Relaxed point defects in BaNb2O4 (Pbcm)

Each is one defect in a periodic cell, named by the atoms that it adds and removes. Nearby atoms may have rearranged, and its site needn't be the most stable one. Unless it was free, the lattice is the bulk crystal's, which may come from another functional.

One interstitial Ba atom (Ba17Nb32O64, charge +2), loosely relaxed in r2SCAN:
113
Lattice="0 0 -11.8137 10.2406 0 -5.9068 0 -13.2476 0" pbc="T T T"
O 7.759 -11.339 -16.203
Nb 9.407 -10.022 -16.247
O 7.647 -1.943 -16.211
Ba 8.29 -6.653 -15.354
Nb 6.838 -9.98 -14.787
O 10.139 -4.642 -14.785
Nb 8.463 -3.276 -14.785
O 10.193 -1.995 -14.776
O 5.111 -11.28 -14.727
O 7.642 -8.565 -13.384
Ba 4.452 -6.614 -13.427
O 7.626 -4.66 -13.363
O 7.691 -11.174 -13.272
Nb 4.286 -9.918 -13.299
Nb 9.402 -9.849 -13.305
O 2.563 -8.582 -13.288
Nb 5.916 -3.363 -13.313
O 7.564 -2.038 -13.281
Ba 4.004 -0.086 -13.253
Ba 9.106 -0.026 -13.305
Ba 1.168 -6.609 -11.887
O 0.056 -11.331 -11.818
O 5.143 -11.244 -11.846
Nb 1.734 -9.972 -11.821
Nb 6.842 -9.906 -11.821
O 5.138 -8.582 -11.788
Ba 8.139 -6.654 -11.779
O 5.1 -4.735 -11.784
O 10.186 -4.707 -11.827
Nb 3.35 -3.409 -11.827
Nb 8.475 -3.337 -11.828
O 5.057 -2.077 -11.822
O 0.011 -1.964 -11.791
O 10.178 -2.015 -11.823
Ba 6.2 -13.211 -10.375
O 7.769 -11.23 -10.398
O 2.563 -8.607 -10.373
O 2.53 -2.089 -10.382
O 7.648 -2.035 -10.392
Ba 1.078 -13.223 -10.263
O 2.633 -11.234 -10.335
Nb 4.299 -9.954 -10.347
Nb 9.413 -9.904 -10.336
O 2.449 -4.724 -10.318
O 7.639 -4.642 -10.275
Nb 5.931 -3.35 -10.347
Nb 0.786 -3.34 -10.342
O 7.666 -8.618 -10.248
Ba 4.189 -6.611 -9.937
O -0.001 -8.58 -8.953
O 5.05 -1.965 -8.951
O 5.124 -11.293 -8.881
Nb 6.868 -10.028 -8.861
Nb 1.739 -9.909 -8.874
Nb 3.358 -3.315 -8.876
Nb 8.485 -3.239 -8.872
O 10.236 -1.983 -8.918
O 0.034 -11.234 -8.802
O 5.221 -8.671 -8.842
O 10.219 -8.665 -8.779
O 5.13 -4.588 -8.782
O 10.122 -4.596 -8.837
Ba 7.193 -6.606 -8.246
Ba 1.145 -6.642 -7.629
Ba 4.012 -0.033 -7.456
O 7.697 -11.348 -7.421
O 2.539 -11.181 -7.384
Nb 4.302 -9.954 -7.402
Nb 9.412 -10.018 -7.379
O 2.685 -8.585 -7.399
O 2.557 -4.585 -7.386
Nb 0.79 -3.312 -7.397
Nb 5.927 -3.173 -7.408
O 2.433 -1.998 -7.419
O 7.593 -1.886 -7.423
Ba 9.29 -0.06 -7.405
O 7.717 -8.803 -7.334
O 7.639 -4.42 -7.335
O 5.094 -11.334 -5.952
O 5.119 -4.471 -6.005
O 0.019 -11.163 -5.945
Nb 6.861 -10.093 -5.925
Nb 1.744 -9.867 -5.919
O 5.228 -8.758 -5.946
O 10.206 -8.754 -5.897
O 0.023 -8.457 -5.888
O 10.07 -4.546 -5.918
Nb 3.357 -3.26 -5.938
Nb 8.471 -3.18 -5.907
O 5.037 -1.901 -5.902
Ba 4.415 -6.603 -5.086
Ba 1.052 -13.19 -4.53
O 7.666 -8.789 -4.52
O 2.534 -4.655 -4.503
O 7.599 -4.499 -4.51
Nb 0.799 -3.338 -4.453
Nb 5.919 -3.254 -4.462
Ba 6.09 -13.205 -4.413
O 2.592 -11.205 -4.448
Nb 4.299 -9.991 -4.448
O 2.648 -8.59 -4.423
O 2.514 -2.043 -4.425
Ba 0.94 -6.654 -3.944
O 5.104 -4.66 -3.072
O 0.044 -11.265 -2.986
O 5.159 -8.641 -3.038
Nb 3.353 -3.366 -2.985
Nb 1.737 -9.929 -2.95
O 5.043 -2.023 -2.945
O 2.576 -11.219 -1.494
O 2.47 -4.75 -1.531
Nb 0.787 -3.319 -1.493
O 2.491 -2.104 -1.487

One interstitial Ba atom (Ba17Nb32O64, charge +1, atomic moments summing to 0.5 μB), loosely relaxed in r2SCAN:
113
Lattice="0 0 -11.8137 10.2406 0 -5.9068 0 -13.2476 0" pbc="T T T"
Nb 9.407 -10.019 -16.255
O 7.757 -11.333 -16.216
O 7.649 -1.943 -16.222
Ba 8.287 -6.651 -15.305
Nb 6.837 -9.986 -14.791
O 10.144 -4.625 -14.792
Nb 8.468 -3.262 -14.788
O 10.199 -1.982 -14.779
O 5.11 -11.282 -14.741
O 7.642 -8.604 -13.377
O 7.632 -4.622 -13.362
O 7.69 -11.199 -13.29
Nb 4.284 -9.929 -13.305
Nb 9.401 -9.865 -13.311
O 2.566 -8.59 -13.287
Ba 4.458 -6.614 -13.333
Nb 5.92 -3.34 -13.312
O 7.567 -2.012 -13.29
Ba 4.012 -0.082 -13.275
Ba 9.13 -0.026 -13.295
O 5.137 -11.268 -11.859
O 0.05 -11.333 -11.825
Nb 1.736 -9.983 -11.83
Nb 6.846 -9.943 -11.826
O 5.145 -8.621 -11.786
Ba 1.193 -6.609 -11.847
Ba 7.938 -6.64 -11.767
O 5.101 -4.689 -11.776
O 10.177 -4.685 -11.823
Nb 3.355 -3.381 -11.826
Nb 8.485 -3.308 -11.83
O 0.009 -1.956 -11.794
O 5.061 -2.047 -11.824
O 10.195 -2.001 -11.821
Ba 6.177 -13.212 -10.38
O 7.78 -11.272 -10.399
Nb 4.302 -9.978 -10.353
O 2.57 -8.637 -10.388
O 2.533 -2.062 -10.38
O 7.663 -2.001 -10.388
Ba 1.064 -13.217 -10.273
O 2.633 -11.252 -10.341
Nb 9.418 -9.938 -10.341
O 7.688 -8.686 -10.262
O 2.464 -4.683 -10.328
O 7.661 -4.58 -10.277
Nb 0.793 -3.324 -10.345
Nb 5.94 -3.321 -10.347
Ba 4.147 -6.628 -9.794
O 0 -8.592 -8.957
O 5.121 -11.314 -8.874
Nb 6.873 -10.058 -8.864
Nb 1.74 -9.918 -8.88
O 5.233 -8.711 -8.852
Nb 3.36 -3.297 -8.877
Nb 8.494 -3.219 -8.87
O 5.056 -1.946 -8.94
O 0.031 -11.242 -8.813
O 10.219 -8.679 -8.794
O 10.129 -4.583 -8.839
O 5.136 -4.55 -8.794
Ba 7.209 -6.61 -8.337
Ba 1.083 -6.641 -7.611
O 7.696 -11.356 -7.408
O 2.538 -11.189 -7.388
Nb 4.3 -9.96 -7.406
Nb 9.411 -10.02 -7.384
O 7.712 -8.807 -7.354
O 2.672 -8.59 -7.414
O 2.555 -4.586 -7.397
Nb 0.793 -3.307 -7.399
Nb 5.931 -3.17 -7.405
O 2.437 -1.995 -7.41
O 7.594 -1.881 -7.411
Ba 9.288 -0.059 -7.41
Ba 4.013 -0.035 -7.44
O 7.64 -4.42 -7.35
O 0.029 -11.186 -5.955
O 5.217 -8.75 -5.953
O 5.119 -4.481 -6.006
O 5.095 -11.33 -5.95
Nb 6.859 -10.082 -5.93
Nb 1.742 -9.874 -5.925
O 10.215 -8.755 -5.907
O 0.005 -8.496 -5.889
O 10.088 -4.54 -5.918
Nb 3.359 -3.272 -5.937
Nb 8.475 -3.187 -5.911
O 5.038 -1.908 -5.896
Ba 4.44 -6.6 -5.017
Ba 1.065 -13.193 -4.522
O 2.599 -11.207 -4.454
Nb 4.297 -9.983 -4.452
O 7.668 -8.781 -4.516
O 2.53 -4.666 -4.495
O 7.607 -4.501 -4.503
Nb 0.806 -3.333 -4.452
Nb 5.922 -3.262 -4.46
Ba 6.101 -13.205 -4.42
O 2.636 -8.586 -4.433
O 2.526 -2.045 -4.426
Ba 0.878 -6.658 -3.999
O 0.052 -11.279 -2.982
Nb 1.739 -9.93 -2.956
O 5.155 -8.637 -3.027
O 5.107 -4.661 -3.047
Nb 3.357 -3.367 -2.983
O 0.009 -1.972 -3.008
O 5.045 -2.017 -2.957
O 2.573 -11.23 -1.506
O 2.48 -4.734 -1.513
Nb 0.794 -3.312 -1.492
O 2.492 -2.088 -1.493

One interstitial Nb atom (Ba16Nb33O64, charge +1), loosely relaxed in r2SCAN:
113
Lattice="0 0 -11.8137 10.2406 0 -5.9068 0 -13.2476 0" pbc="T T T"
O 10.166 -2.008 -17.623
O 7.805 -11.258 -16.273
Nb 9.497 -10.015 -16.312
Ba 9.111 -6.601 -16.176
O 7.634 -2.05 -16.165
O 5.24 -11.235 -14.767
Nb 6.94 -9.856 -14.822
O 10.163 -4.664 -14.673
Nb 8.431 -3.354 -14.693
O 10.167 -2.037 -14.735
O 7.633 -7.485 -14.198
O 7.737 -11.279 -13.388
Nb 9.555 -10.1 -13.37
Nb 4.347 -9.938 -13.329
O 2.7 -8.622 -13.328
Ba 5.529 -6.568 -13.272
Ba 4.066 -0.069 -13.297
Ba 9.194 -0.135 -13.276
O 2.52 -4.595 -13.222
O 7.531 -4.609 -13.216
Nb 5.884 -3.272 -13.227
O 2.441 -1.987 -13.213
O 7.565 -2.022 -13.22
Nb 8.316 -8.04 -12.557
O 5.132 -11.329 -11.889
Nb 1.812 -9.965 -11.859
Nb 6.872 -10.095 -11.847
O 0.089 -8.659 -11.815
O 5.195 -8.709 -11.775
O 10.174 -4.683 -11.771
Nb 8.433 -3.359 -11.754
O 5.022 -4.598 -11.733
Nb 3.323 -3.309 -11.737
O 5.037 -1.983 -11.714
O 10.157 -2.033 -11.726
O 7.799 -8.668 -10.481
O 2.689 -11.292 -10.386
O 7.861 -11.33 -10.355
Nb 4.347 -10.017 -10.36
Nb 9.503 -10.023 -10.355
O 2.644 -8.699 -10.376
Ba 1.088 -0.012 -10.384
O 2.453 -4.658 -10.265
Nb 0.773 -3.371 -10.266
Nb 5.9 -3.34 -10.263
O 7.632 -2.055 -10.279
Ba 6.182 0.001 -10.311
Ba 4.057 -6.599 -10.187
O 7.561 -4.643 -10.245
O 2.498 -2.068 -10.246
Ba 9.252 -6.468 -10.083
O 0.117 -11.353 -8.959
O 5.219 -11.29 -8.851
Nb 1.829 -9.996 -8.916
Nb 6.934 -9.972 -8.911
O 0.123 -8.72 -8.922
O 5.229 -8.657 -8.915
O 5.058 -4.645 -8.756
Nb 3.333 -3.331 -8.787
Nb 8.457 -3.306 -8.791
O 5.052 -2 -8.828
O 10.181 -2 -8.833
O 10.195 -4.621 -8.729
O 7.762 -11.24 -7.453
O 7.809 -8.66 -7.457
O 2.65 -11.247 -7.417
Nb 4.369 -9.947 -7.418
Nb 9.49 -9.936 -7.428
O 2.689 -8.668 -7.424
Ba 1.124 -6.663 -7.434
Ba 4.061 -0.087 -7.353
Ba 9.19 -0.076 -7.372
Ba 6.24 -6.677 -7.347
O 2.519 -4.609 -7.307
O 7.635 -4.587 -7.321
Nb 0.772 -3.323 -7.316
Nb 5.907 -3.285 -7.322
O 2.437 -2.02 -7.317
O 7.572 -1.993 -7.316
O 5.219 -11.29 -5.963
Nb 6.937 -9.989 -5.975
O 0.112 -11.344 -5.915
Nb 1.827 -9.986 -5.949
O 5.217 -8.653 -5.922
O 0.043 -8.639 -5.93
O 5.062 -4.632 -5.891
O 10.169 -4.638 -5.874
Nb 3.335 -3.318 -5.845
Nb 8.455 -3.316 -5.839
O 5.05 -1.988 -5.825
O 7.787 -8.743 -4.588
O 2.694 -11.282 -4.465
Nb 4.36 -9.993 -4.471
O 2.633 -8.696 -4.493
Ba 4.041 -6.588 -4.526
Ba 6.212 -13.214 -4.398
O 2.454 -4.639 -4.363
O 7.556 -4.62 -4.387
Nb 0.78 -3.356 -4.37
Nb 5.899 -3.329 -4.382
O 2.5 -2.05 -4.377
Ba 1.075 0.001 -4.397
O 0.105 -11.272 -2.951
Nb 1.815 -9.95 -2.993
O 5.155 -8.651 -3.041
O 0.101 -8.643 -3.017
O 5.01 -4.59 -2.916
Nb 3.321 -3.3 -2.895
O 5.049 -1.983 -2.94
O 2.632 -11.225 -1.537
Ba 1.072 -6.674 -1.352
Nb 0.786 -3.284 -1.401
O 0.101 -11.289 -0.091

One interstitial Nb atom (Ba16Nb33O64, charge -1), loosely relaxed in r2SCAN:
113
Lattice="0 0 -11.8137 10.2406 0 -5.9068 0 -13.2476 0" pbc="T T T"
O 7.797 -11.303 -16.256
Nb 9.467 -10.041 -16.252
O 7.75 -8.73 -16.238
Ba 9.142 -6.624 -16.244
O 5.19 -8.651 -14.801
O 10.178 -4.599 -14.754
Nb 8.44 -3.314 -14.751
O 10.179 -2.004 -14.796
O 5.174 -11.282 -14.724
Nb 6.94 -9.964 -14.718
O 8.653 -6.731 -13.819
Ba 6.008 -6.605 -13.413
O 7.716 -11.349 -13.284
O 2.603 -11.234 -13.299
Nb 9.524 -10.11 -13.33
Nb 4.335 -9.942 -13.285
O 2.674 -8.625 -13.276
O 7.531 -4.498 -13.266
Nb 5.876 -3.244 -13.278
O 7.554 -1.97 -13.276
Ba 4.045 -0.058 -13.309
Ba 9.232 -0.113 -13.283
Nb 8.278 -8.084 -12.546
O 5.06 -11.353 -11.859
Nb 6.84 -10.134 -11.759
Nb 1.788 -9.976 -11.808
O 0.076 -8.667 -11.765
O 5.042 -4.63 -11.839
O 10.165 -4.643 -11.811
Nb 3.326 -3.328 -11.8
Nb 8.438 -3.315 -11.801
O 5.025 -1.986 -11.758
O 10.175 -2.008 -11.761
O 5.169 -8.706 -11.745
O 7.778 -8.707 -10.407
Ba 1.08 -0.009 -10.422
Ba 6.156 -13.226 -10.335
O 2.68 -11.321 -10.343
Nb 4.322 -10.024 -10.312
Nb 9.476 -10.037 -10.304
O 2.614 -8.71 -10.314
Ba 4.091 -6.631 -10.348
O 2.452 -4.668 -10.328
O 7.576 -4.63 -10.314
Nb 0.781 -3.351 -10.327
Nb 5.897 -3.353 -10.325
O 2.514 -2.069 -10.312
O 7.618 -2.042 -10.316
O 7.859 -11.362 -10.247
Ba 9.239 -6.524 -10.136
O 0.103 -11.417 -8.928
Nb 1.809 -10.04 -8.865
O 0.133 -8.788 -8.894
O 5.192 -8.657 -8.876
O 5.046 -2.02 -8.875
O 10.166 -1.991 -8.872
O 5.197 -11.305 -8.795
Nb 6.909 -9.978 -8.845
O 5.052 -4.67 -8.826
O 10.186 -4.615 -8.785
Nb 3.332 -3.346 -8.847
Nb 8.449 -3.311 -8.841
Ba 1.038 -6.672 -7.487
O 7.731 -11.234 -7.369
Nb 4.341 -9.952 -7.366
Nb 9.462 -9.935 -7.369
O 2.646 -8.694 -7.375
O 7.792 -8.635 -7.383
Ba 6.169 -6.699 -7.363
O 2.498 -4.605 -7.365
O 7.627 -4.612 -7.375
Nb 0.774 -3.3 -7.371
Nb 5.896 -3.313 -7.373
O 2.452 -2.02 -7.374
O 7.553 -2.009 -7.368
Ba 4.076 -0.088 -7.366
Ba 9.142 -0.06 -7.387
O 2.637 -11.278 -7.35
O 0.095 -11.36 -5.862
O 5.194 -11.293 -5.92
Nb 1.796 -9.996 -5.901
Nb 6.909 -9.97 -5.89
O 0.011 -8.65 -5.881
O 5.188 -8.64 -5.868
O 5.048 -4.658 -5.921
O 10.167 -4.626 -5.925
Nb 3.329 -3.333 -5.896
Nb 8.446 -3.325 -5.893
O 5.048 -2.011 -5.872
O 10.158 -2.001 -5.871
Ba 4.013 -6.609 -4.468
Ba 1.073 -13.232 -4.367
Ba 6.183 -13.205 -4.391
O 2.677 -11.285 -4.41
Nb 4.346 -9.993 -4.417
O 2.603 -8.693 -4.437
O 2.44 -4.642 -4.414
O 7.561 -4.625 -4.418
Nb 0.776 -3.345 -4.417
Nb 5.894 -3.343 -4.424
O 2.505 -2.05 -4.431
O 7.62 -2.043 -4.424
O 0.077 -8.644 -2.96
O 5.027 -1.986 -2.99
O 0.087 -11.284 -2.89
Nb 1.791 -9.955 -2.941
O 5.022 -4.618 -2.925
Nb 3.317 -3.313 -2.944
O 2.498 -4.599 -1.468
Nb 0.778 -3.282 -1.458
O 2.438 -1.995 -1.457
Ba 1.056 -6.689 -1.379
O 0.072 -11.303 -0.058

One interstitial Nb atom (Ba16Nb33O64, charge -3), loosely relaxed in r2SCAN:
113
Lattice="0 0 -11.8137 10.2406 0 -5.9068 0 -13.2476 0" pbc="T T T"
O 7.802 -11.286 -16.256
Nb 9.469 -10.023 -16.257
O 7.759 -8.713 -16.256
Ba 9.152 -6.607 -16.253
O 10.178 -1.982 -14.786
O 5.18 -11.271 -14.725
Nb 6.941 -9.929 -14.715
O 10.183 -4.578 -14.744
Nb 8.439 -3.299 -14.741
O 8.668 -6.691 -13.83
Ba 5.922 -6.618 -13.379
O 7.713 -11.332 -13.296
O 2.597 -11.242 -13.308
Nb 9.519 -10.093 -13.331
Nb 4.329 -9.939 -13.288
O 2.659 -8.645 -13.285
O 7.523 -4.487 -13.255
Nb 5.877 -3.231 -13.269
O 7.552 -1.951 -13.265
Ba 9.229 -0.09 -13.285
Ba 4.058 -0.043 -13.307
Nb 8.278 -8.033 -12.568
O 5.064 -11.342 -11.862
Nb 6.845 -10.11 -11.772
Nb 1.786 -9.973 -11.816
O 0.081 -8.656 -11.779
O 5.148 -8.695 -11.751
O 5.034 -4.601 -11.818
O 10.161 -4.607 -11.797
Nb 3.327 -3.296 -11.787
Nb 8.438 -3.294 -11.79
O 10.172 -1.979 -11.752
O 5.032 -1.962 -11.749
Ba 1.071 -13.237 -10.415
O 7.784 -8.711 -10.421
Ba 6.153 -13.203 -10.332
O 7.862 -11.357 -10.256
O 2.684 -11.319 -10.349
Nb 4.32 -10.013 -10.318
Nb 9.474 -10.03 -10.312
O 2.617 -8.709 -10.327
Ba 4.08 -6.615 -10.305
O 2.459 -4.63 -10.316
O 7.585 -4.589 -10.3
Nb 0.783 -3.328 -10.319
Nb 5.898 -3.326 -10.313
O 2.516 -2.036 -10.298
O 7.62 -2.011 -10.308
Ba 9.217 -6.528 -10.102
O 0.104 -11.401 -8.931
Nb 1.809 -10.027 -8.87
Nb 6.908 -9.968 -8.852
O 0.136 -8.768 -8.896
O 5.194 -8.652 -8.875
O 5.049 -1.986 -8.867
O 10.169 -1.962 -8.863
O 5.194 -11.297 -8.8
O 5.05 -4.632 -8.812
O 10.184 -4.581 -8.782
Nb 3.331 -3.315 -8.836
Nb 8.449 -3.28 -8.833
Ba 1.046 -6.653 -7.451
O 2.632 -11.273 -7.361
O 7.728 -11.228 -7.377
Nb 4.34 -9.944 -7.37
Nb 9.46 -9.925 -7.375
O 2.638 -8.688 -7.377
O 7.784 -8.636 -7.391
Ba 6.185 -6.674 -7.359
O 2.492 -4.571 -7.35
O 7.619 -4.569 -7.361
Nb 0.773 -3.274 -7.36
Nb 5.899 -3.278 -7.364
O 2.445 -1.984 -7.364
O 7.552 -1.973 -7.355
Ba 4.08 -0.066 -7.36
Ba 9.147 -0.041 -7.382
O 0.094 -11.356 -5.87
O 5.198 -11.287 -5.926
Nb 1.796 -9.994 -5.905
Nb 6.91 -9.959 -5.898
O 0.018 -8.659 -5.893
O 5.193 -8.643 -5.876
O 5.048 -4.611 -5.913
O 10.169 -4.601 -5.919
Nb 3.332 -3.296 -5.887
Nb 8.449 -3.297 -5.883
O 5.056 -1.973 -5.859
O 10.159 -1.973 -5.859
Ba 4.001 -6.594 -4.498
Ba 1.063 -13.215 -4.369
Ba 6.186 -13.183 -4.389
O 2.687 -11.29 -4.419
Nb 4.347 -9.987 -4.422
O 2.611 -8.7 -4.444
O 2.451 -4.599 -4.408
O 7.567 -4.601 -4.412
Nb 0.778 -3.317 -4.409
Nb 5.899 -3.315 -4.415
O 2.509 -2.015 -4.419
O 7.627 -2.016 -4.406
O 0.08 -8.646 -2.965
O 5.175 -8.64 -2.992
O 5.038 -1.96 -2.979
O 0.081 -11.282 -2.895
Nb 1.789 -9.956 -2.947
O 5.022 -4.585 -2.928
Nb 3.32 -3.281 -2.937
O 2.492 -4.552 -1.457
Ba 1.103 -6.669 -1.381
Nb 0.779 -3.254 -1.45
O 2.435 -1.96 -1.445
O 0.069 -11.296 -0.062

One interstitial Nb atom (Ba16Nb33O64, charge -2, atomic moments summing to 0.5 μB), loosely relaxed in r2SCAN:
113
Lattice="0 0 -11.8137 10.2406 0 -5.9068 0 -13.2476 0" pbc="T T T"
O 10.159 -1.977 -17.672
O 7.8 -11.284 -16.262
Nb 9.468 -10.021 -16.26
O 7.753 -8.71 -16.256
Ba 9.149 -6.607 -16.247
O 10.179 -1.985 -14.783
O 5.178 -11.271 -14.729
Nb 6.941 -9.935 -14.72
O 10.185 -4.579 -14.743
Nb 8.441 -3.3 -14.737
O 8.671 -6.69 -13.824
Ba 5.919 -6.62 -13.384
O 7.715 -11.328 -13.293
O 2.596 -11.236 -13.31
Nb 9.523 -10.09 -13.335
Nb 4.33 -9.938 -13.291
O 2.659 -8.642 -13.286
O 7.523 -4.488 -13.253
Nb 5.877 -3.229 -13.267
O 7.555 -1.954 -13.263
Ba 9.23 -0.091 -13.282
Ba 4.056 -0.043 -13.307
Nb 8.274 -8.035 -12.562
O 5.06 -11.342 -11.862
Nb 6.839 -10.116 -11.768
Nb 1.785 -9.971 -11.817
O 0.08 -8.652 -11.779
O 5.152 -8.695 -11.751
O 5.037 -4.603 -11.818
O 10.165 -4.619 -11.795
Nb 3.327 -3.298 -11.786
Nb 8.437 -3.3 -11.789
O 10.171 -1.986 -11.751
O 5.031 -1.964 -11.747
Ba 1.074 -13.237 -10.417
O 2.68 -11.312 -10.351
O 7.777 -8.696 -10.422
Ba 6.156 -13.205 -10.332
O 7.86 -11.349 -10.255
Nb 4.32 -10.011 -10.319
Nb 9.474 -10.023 -10.314
O 2.613 -8.7 -10.328
Ba 4.082 -6.613 -10.326
O 2.457 -4.639 -10.314
O 7.58 -4.603 -10.298
Nb 0.784 -3.328 -10.315
Nb 5.898 -3.33 -10.311
O 2.517 -2.041 -10.295
O 7.621 -2.019 -10.305
Ba 9.224 -6.519 -10.11
O 0.102 -11.399 -8.934
Nb 1.807 -10.025 -8.874
Nb 6.906 -9.962 -8.854
O 0.135 -8.766 -8.901
O 5.192 -8.645 -8.881
O 5.049 -1.992 -8.864
O 10.168 -1.967 -8.862
O 5.195 -11.292 -8.802
O 5.052 -4.641 -8.811
O 10.189 -4.589 -8.777
Nb 3.333 -3.32 -8.832
Nb 8.45 -3.288 -8.829
Ba 1.042 -6.653 -7.462
O 2.633 -11.267 -7.362
O 7.729 -11.221 -7.379
Nb 4.34 -9.939 -7.373
Nb 9.459 -9.918 -7.378
O 2.641 -8.683 -7.383
O 7.783 -8.626 -7.393
Ba 6.166 -6.676 -7.354
O 7.623 -4.581 -7.36
Nb 0.774 -3.279 -7.358
Nb 5.899 -3.284 -7.362
O 2.448 -1.991 -7.36
O 7.554 -1.981 -7.354
Ba 4.078 -0.066 -7.362
Ba 9.146 -0.041 -7.383
O 2.497 -4.578 -7.349
O 0.094 -11.348 -5.871
O 5.196 -11.283 -5.929
Nb 1.796 -9.987 -5.908
Nb 6.909 -9.956 -5.9
O 0.016 -8.643 -5.891
O 5.19 -8.636 -5.876
O 5.052 -4.619 -5.909
O 10.173 -4.604 -5.915
Nb 3.332 -3.303 -5.884
Nb 8.45 -3.301 -5.881
O 5.053 -1.979 -5.86
Ba 4.014 -6.592 -4.473
Ba 1.064 -13.214 -4.371
Ba 6.187 -13.183 -4.392
O 2.681 -11.282 -4.421
Nb 4.346 -9.984 -4.425
O 2.606 -8.689 -4.445
O 2.448 -4.609 -4.403
O 7.566 -4.603 -4.409
Nb 0.778 -3.322 -4.405
Nb 5.901 -3.314 -4.414
O 2.508 -2.022 -4.418
O 7.629 -2.018 -4.406
Nb 1.788 -9.952 -2.951
O 0.081 -8.635 -2.967
O 5.18 -8.643 -2.996
O 5.037 -1.961 -2.979
O 0.081 -11.274 -2.898
O 5.028 -4.581 -2.926
Nb 3.321 -3.283 -2.933
O 2.494 -4.554 -1.454
Ba 1.101 -6.668 -1.383
Nb 0.78 -3.256 -1.446
O 2.437 -1.964 -1.443
O 0.068 -11.291 -0.065

One interstitial O atom (Ba16Nb32O65, charge -2), relaxed in r2SCAN:
113
Lattice="0 0 -11.8137 10.2406 0 -5.9068 0 -13.2476 0" pbc="T T T"
O 7.774 -11.235 -16.24
Nb 9.444 -9.954 -16.24
O 7.719 -8.641 -16.24
Ba 9.162 -6.566 -16.245
Nb 6.897 -9.919 -14.763
O 5.184 -8.596 -14.792
O 10.193 -4.632 -14.764
Nb 8.481 -3.298 -14.769
O 10.185 -1.985 -14.763
O 5.179 -11.254 -14.73
O 2.607 -11.201 -13.306
O 7.727 -11.158 -13.263
Nb 4.331 -9.897 -13.287
Nb 9.454 -9.866 -13.286
O 2.674 -8.599 -13.272
O 7.785 -8.569 -13.316
Ba 6.164 -6.657 -13.272
O 2.546 -4.598 -13.281
O 7.65 -4.617 -13.329
Nb 5.928 -3.295 -13.292
O 7.606 -2.026 -13.262
Ba 4.083 -0.034 -13.172
Ba 9.164 -0.023 -12.958
O 5.043 -4.658 -11.857
O 10.22 -4.694 -11.873
O 5.208 -11.22 -11.827
Nb 1.771 -9.94 -11.813
Nb 6.885 -9.843 -11.812
O 0.063 -8.598 -11.766
O 5.142 -8.578 -11.784
Nb 8.481 -3.39 -11.816
Nb 3.352 -3.302 -11.812
O 10.223 -2.114 -11.791
O 5.097 -2.02 -11.776
Ba 6.482 -13.216 -10.35
O 8.931 -0.003 -10.355
Ba 0.887 -13.197 -10.341
O 2.635 -11.278 -10.335
O 7.708 -11.032 -10.331
Nb 4.317 -9.96 -10.335
Nb 9.447 -9.883 -10.334
O 2.591 -8.665 -10.335
O 7.703 -8.544 -10.334
Ba 4.033 -6.579 -10.339
Ba 9.253 -6.572 -10.339
O 7.56 -4.734 -10.342
O 2.454 -4.615 -10.343
Nb 5.91 -3.408 -10.342
Nb 0.797 -3.314 -10.343
O 7.599 -2.223 -10.34
O 2.511 -1.999 -10.342
Nb 1.771 -9.941 -8.857
Nb 6.884 -9.843 -8.854
O 0.062 -8.597 -8.902
O 5.14 -8.578 -8.886
Nb 8.479 -3.392 -8.866
Nb 3.352 -3.302 -8.874
O 10.219 -2.113 -8.893
O 5.097 -2.019 -8.908
O 0.043 -11.238 -8.808
O 5.208 -11.221 -8.846
O 5.043 -4.659 -8.826
O 10.22 -4.694 -8.809
Ba 9.15 -0.022 -7.725
Ba 4.086 -0.035 -7.507
O 2.606 -11.202 -7.365
O 7.726 -11.157 -7.402
Nb 4.331 -9.899 -7.381
Nb 9.453 -9.866 -7.38
O 2.674 -8.6 -7.398
O 7.784 -8.568 -7.35
Ba 1.077 -6.663 -7.434
Ba 6.159 -6.657 -7.402
O 2.548 -4.6 -7.404
O 7.648 -4.619 -7.354
Nb 0.814 -3.312 -7.394
Nb 5.927 -3.295 -7.392
O 2.48 -1.997 -7.378
O 7.605 -2.028 -7.421
O 5.178 -11.255 -5.94
O 0.093 -11.142 -5.92
Nb 1.785 -9.88 -5.904
Nb 6.896 -9.918 -5.903
O 0.074 -8.55 -5.89
O 5.183 -8.597 -5.877
O 5.085 -4.627 -5.934
O 10.192 -4.63 -5.92
Nb 3.365 -3.321 -5.917
Nb 8.48 -3.299 -5.915
O 5.072 -1.967 -5.9
O 10.184 -1.982 -5.922
Ba 1.103 -13.214 -4.428
Ba 6.189 -13.188 -4.432
O 2.645 -11.176 -4.428
Nb 4.335 -9.943 -4.427
O 2.629 -8.606 -4.429
Ba 4.118 -6.57 -4.431
O 2.502 -4.66 -4.435
O 7.591 -4.605 -4.434
Nb 0.817 -3.406 -4.435
Nb 5.926 -3.313 -4.435
O 2.519 -2.091 -4.436
O 7.647 -2.016 -4.434
Nb 1.784 -9.88 -2.951
O 0.072 -8.549 -2.965
Nb 3.365 -3.319 -2.954
O 5.072 -1.968 -2.968
O 0.09 -11.144 -2.934
O 5.086 -4.627 -2.935
Nb 0.813 -3.31 -1.477
O 2.479 -1.996 -1.493
Ba 1.076 -6.662 -1.428
O 0.042 -11.237 -0.049
